Monoclinic ScAlS2Se from first principles

ScAlS2Se was built from ScGaS2Se (P2/m; itself a randomly generated crystal) by replacing Ga by Al.

How was it computed?
The geometry is from PBEsol (VASP, 450 eV cutoff) under symmetry constraints. Single-point runs followed with r2SCAN+rVV10 (VASP). Values from the machine-learned potential PET-OMat-S follow a separate relaxation.

Computing times, on virtual CPUs of a shared server
Method | k-points | One run
PBEsol (VASP) | 11×12×5 | 3.2 min on 2 CPUs
r2SCAN+rVV10 (VASP) | 11×12×5 | 11 min on 2 CPUs
PET-OMat-S | n/a | under 1 s on 1 CPU
One run is the wall time to compute the 5-atom cell from scratch, at fixed geometry with those k-points, plus any analysis of its bands, orbitals and charges, which differs between methods.

A machine-learned potential finds that this structure, once disturbed, distorts and gains at least 74 meV per atom. The density of states is a broadened average over interpolated bands, and can be 20% or more from the value at the Fermi level itself. The orbitals' densities at the program's own Fermi level add up to more than the PBEsol density of states. Two such values in three are over 10% too low, and some by half. The formation energy's elemental references include the S8 molecule.

What does the calculation predict?
Property | Method and value
Band gap (eV) | PBEsol gives 0.00, r2SCAN+rVV10 gives 0.19
Formation energy (eV/atom) | PBEsol gives −1.177, PET-OMat-S gives −1.152
Volume per atom (Å³) | PBEsol gives 21.39, PET-OMat-S gives 22.44
Bulk modulus (GPa) | PET-OMat-S gives 54
Density of states at E_F (states/eV per atom) | PBEsol gives 0.07

It has no band gap in PBEsol, and the states at the Fermi level are mainly S p, Se p and Sc d.

What is known of its stability?
At 0 K, local-orbital PBEsol in the program SIESTA finds no imaginary vibration at the zone centre, though PET-OMat-S finds it unstable, with imaginary vibration in a supercell of 20 atoms (down to 37i cm⁻¹).

Where are the atoms?
The crystal is monoclinic (P2/m). Its primitive cell in POSCAR format:
ScAlS2Se
1.0
3.9266 0 -0.0453
0 3.4651 0
-1.2417 0 7.8734
S Sc Al Se
2 1 1 1
Direct
0.3658 0.5 0.1726
0.6342 0.5 0.8274
0.5 0.5 0.5
0.5 0 0
0 0 0.5